Relaxed structures: Ibam SiS2(110) on F-43m AlAs(110)

3 cells of SiS2(110) on 4 of AlAs(110), with [1-13] along [1-1-1]; the film is strained by +2.9% and −3.3% in the plane and −0.1% along its normal. The learned potential PET-MAD placed the film on the substrate, for up to three pairs of terminations. DFT then relaxed up to 6 Å on each side of the interface, with the rest of the substrate held and the rest of the film rigid, and the same atoms of each slab alone.

The interface (36 Al, 36 As, 48 S and 24 Si atoms), relaxed in r2SCAN+rVV10:
144
Lattice="8.0146 5.6672 0 -8.0146 5.6672 0 0 0 50.4" pbc="T T F"
As -2.008 4.08 7.108
As 2 4.08 7.108
As -2.008 9.747 7.108
As 2 9.747 7.108
Al -4.011 5.238 7.787
Al -0.003 5.238 7.787
Al 4.004 5.238 7.787
Al -0.003 10.905 7.787
Al -2.003 2.849 9.229
Al 2.004 2.849 9.229
Al -2.003 8.516 9.229
Al 2.004 8.516 9.229
As -0.001 1.425 9.343
As -4.008 7.093 9.343
As -0.001 7.093 9.343
As 4.007 7.093 9.343
As -2.003 4.222 11.306
As 2.005 4.222 11.306
Al -4.006 5.653 11.346
Al 0.002 5.652 11.346
Al 4.009 5.652 11.346
As -2.003 9.889 11.306
As 2.004 9.889 11.306
Al 0.001 11.32 11.346
As 0 1.417 13.329
Al -2.004 2.834 13.329
Al 2.004 2.834 13.329
As -4.007 7.084 13.329
As 0 7.084 13.329
As 4.007 7.084 13.329
Al -2.004 8.501 13.329
Al 2.004 8.501 13.329
Al 0 0 15.332
As -6.011 4.25 15.332
As -2.004 4.25 15.332
As 2.004 4.25 15.332
As 6.011 4.25 15.332
Al -4.007 5.667 15.332
Al 0 5.667 15.332
Al 4.007 5.667 15.332
As 0 1.417 17.336
Al -2.004 2.834 17.336
Al 2.004 2.834 17.336
As -4.007 7.084 17.336
As 0 7.084 17.336
As 4.007 7.084 17.336
Al -2.004 8.501 17.336
Al 2.004 8.501 17.336
Al -0.001 5.649 19.304
Al -4.011 5.654 19.319
Al 4.01 5.654 19.319
As -2.003 9.908 19.347
As 2.002 9.908 19.347
Al 0 0.011 19.363
As -2 4.224 19.357
As 1.999 4.224 19.358
As -4.045 7.097 21.318
As -0.001 7.146 21.259
As 4.045 7.097 21.318
As -0.001 1.383 21.443
Al -1.975 2.867 21.432
Al 1.974 2.867 21.432
Al -2.035 8.507 21.382
Al 2.034 8.506 21.381
Al -4.046 5.297 22.932
Al 4.045 5.298 22.931
Al -0.001 5.375 22.865
Al 0 10.891 23.102
As -1.98 4.191 23.505
As 1.979 4.191 23.504
As -2.049 9.644 23.533
As 2.048 9.642 23.533
S -4.876 7.322 25.328
S 4.885 7.326 25.334
S 0.003 11.222 25.748
S 0.008 7.033 25.898
Si -1.37 1.387 26.475
Si 1.38 1.384 26.472
S 0.007 3.007 26.599
S -2.757 5.06 27.059
S 2.77 5.06 27.064
Si -4.033 6.746 27.211
Si 4.045 6.747 27.217
Si -1.352 6.599 27.482
Si 1.364 6.599 27.485
S -2.667 8.218 27.905
S 2.677 8.218 27.912
S -5.796 6.506 28.363
S 5.808 6.51 28.368
S 0.004 6.133 29.051
S -2.679 4.027 30.508
S 2.668 4.026 30.508
S -0.005 9.71 30.509
S -0.006 2.022 31.658
S -2.677 7.689 31.658
S 2.666 7.689 31.658
Si -4.014 3.61 32.1
Si -1.341 3.61 32.101
Si 1.329 3.61 32.1
Si 4.002 3.61 32.101
Si -1.342 9.277 32.1
Si 1.331 9.277 32.101
S -5.349 5.199 32.544
S -0.006 5.199 32.544
S 5.337 5.199 32.544
S -2.678 3.211 33.697
S 2.665 3.211 33.697
S -0.006 8.878 33.697
S -0.005 1.258 35.308
S -2.676 6.926 35.308
S 2.667 6.926 35.308
S -5.349 4.931 36.461
S -0.006 4.931 36.461
S 5.337 4.931 36.461
Si -6.684 6.52 36.904
Si -4.014 6.52 36.902
Si -1.341 6.52 36.904
Si 1.329 6.52 36.902
Si 4.002 6.52 36.904
Si 6.672 6.52 36.902
S -2.678 2.442 37.347
S 2.665 2.442 37.347
S -0.006 8.109 37.347
S -0.006 0.453 38.5
S -2.678 6.12 38.5
S 2.665 6.12 38.5
S -5.35 3.928 40.095
S -0.007 3.928 40.095
S 5.337 3.928 40.095
S -2.679 1.911 41.283
S 2.664 1.911 41.283
S -0.007 7.579 41.283
Si -4.016 3.51 41.687
Si -1.345 3.511 41.685
Si 1.327 3.51 41.687
Si 3.998 3.511 41.685
Si -1.345 9.177 41.687
Si 1.327 9.178 41.685
S -2.68 5.1 42.117
S 2.663 5.1 42.117
S -0.008 10.767 42.117
S -0.009 3.109 43.284
S -2.68 8.776 43.284
S 2.663 8.776 43.284

The strained slab of Ibam SiS2(110) alone (48 S and 24 Si atoms), relaxed in r2SCAN+rVV10:
72
Lattice="8.0146 5.6672 0 -8.0146 5.6672 0 0 0 30.72" pbc="T T F"
S -5.353 7.055 6.592
S -0.011 7.054 6.594
S 5.332 7.055 6.592
S -2.682 5.061 7.749
S 2.661 5.062 7.749
S -0.01 10.729 7.746
Si -1.347 0.982 8.186
Si 1.327 0.982 8.186
Si -4.019 6.649 8.187
Si -1.345 6.648 8.188
Si 1.325 6.649 8.188
Si 3.998 6.649 8.187
S -0.01 2.579 8.601
S -2.682 8.244 8.604
S 2.662 8.245 8.604
S -5.354 6.228 9.782
S -0.01 6.227 9.783
S 5.334 6.229 9.782
S -2.679 4.05 11.364
S 2.665 4.05 11.364
S -0.007 9.718 11.364
S -0.007 2.032 12.513
S -2.679 7.699 12.513
S 2.664 7.699 12.513
Si -4.016 3.621 12.954
Si -1.342 3.621 12.956
Si 1.327 3.621 12.954
Si 4.001 3.621 12.956
Si -1.344 9.288 12.954
Si 1.329 9.288 12.956
S -5.351 5.209 13.399
S -0.008 5.209 13.399
S 5.335 5.209 13.399
S -2.679 3.221 14.552
S 2.663 3.221 14.552
S -0.008 8.888 14.552
S -0.006 1.269 16.163
S -2.678 6.936 16.163
S 2.665 6.936 16.163
S -5.35 4.942 17.316
S -0.007 4.942 17.316
S 5.336 4.942 17.316
Si -6.685 6.531 17.759
Si -4.016 6.531 17.757
Si -1.342 6.531 17.759
Si 1.327 6.531 17.757
Si 4.001 6.531 17.759
Si 6.67 6.531 17.757
S -2.679 2.452 18.201
S 2.664 2.452 18.201
S -0.008 8.119 18.201
S -0.008 0.464 19.355
S -2.679 6.131 19.355
S 2.663 6.131 19.355
S -5.351 3.938 20.95
S -0.008 3.938 20.95
S 5.335 3.938 20.95
S -2.68 1.922 22.138
S 2.663 1.922 22.138
S -0.009 7.589 22.138
Si -4.018 3.521 22.542
Si -1.346 3.521 22.54
Si 1.325 3.521 22.542
Si 3.997 3.521 22.54
Si -1.347 9.188 22.542
Si 1.325 9.188 22.54
S -2.681 5.111 22.972
S 2.662 5.111 22.972
S -0.01 10.778 22.972
S -0.01 3.12 24.139
S -2.682 8.787 24.139
S 2.661 8.787 24.139
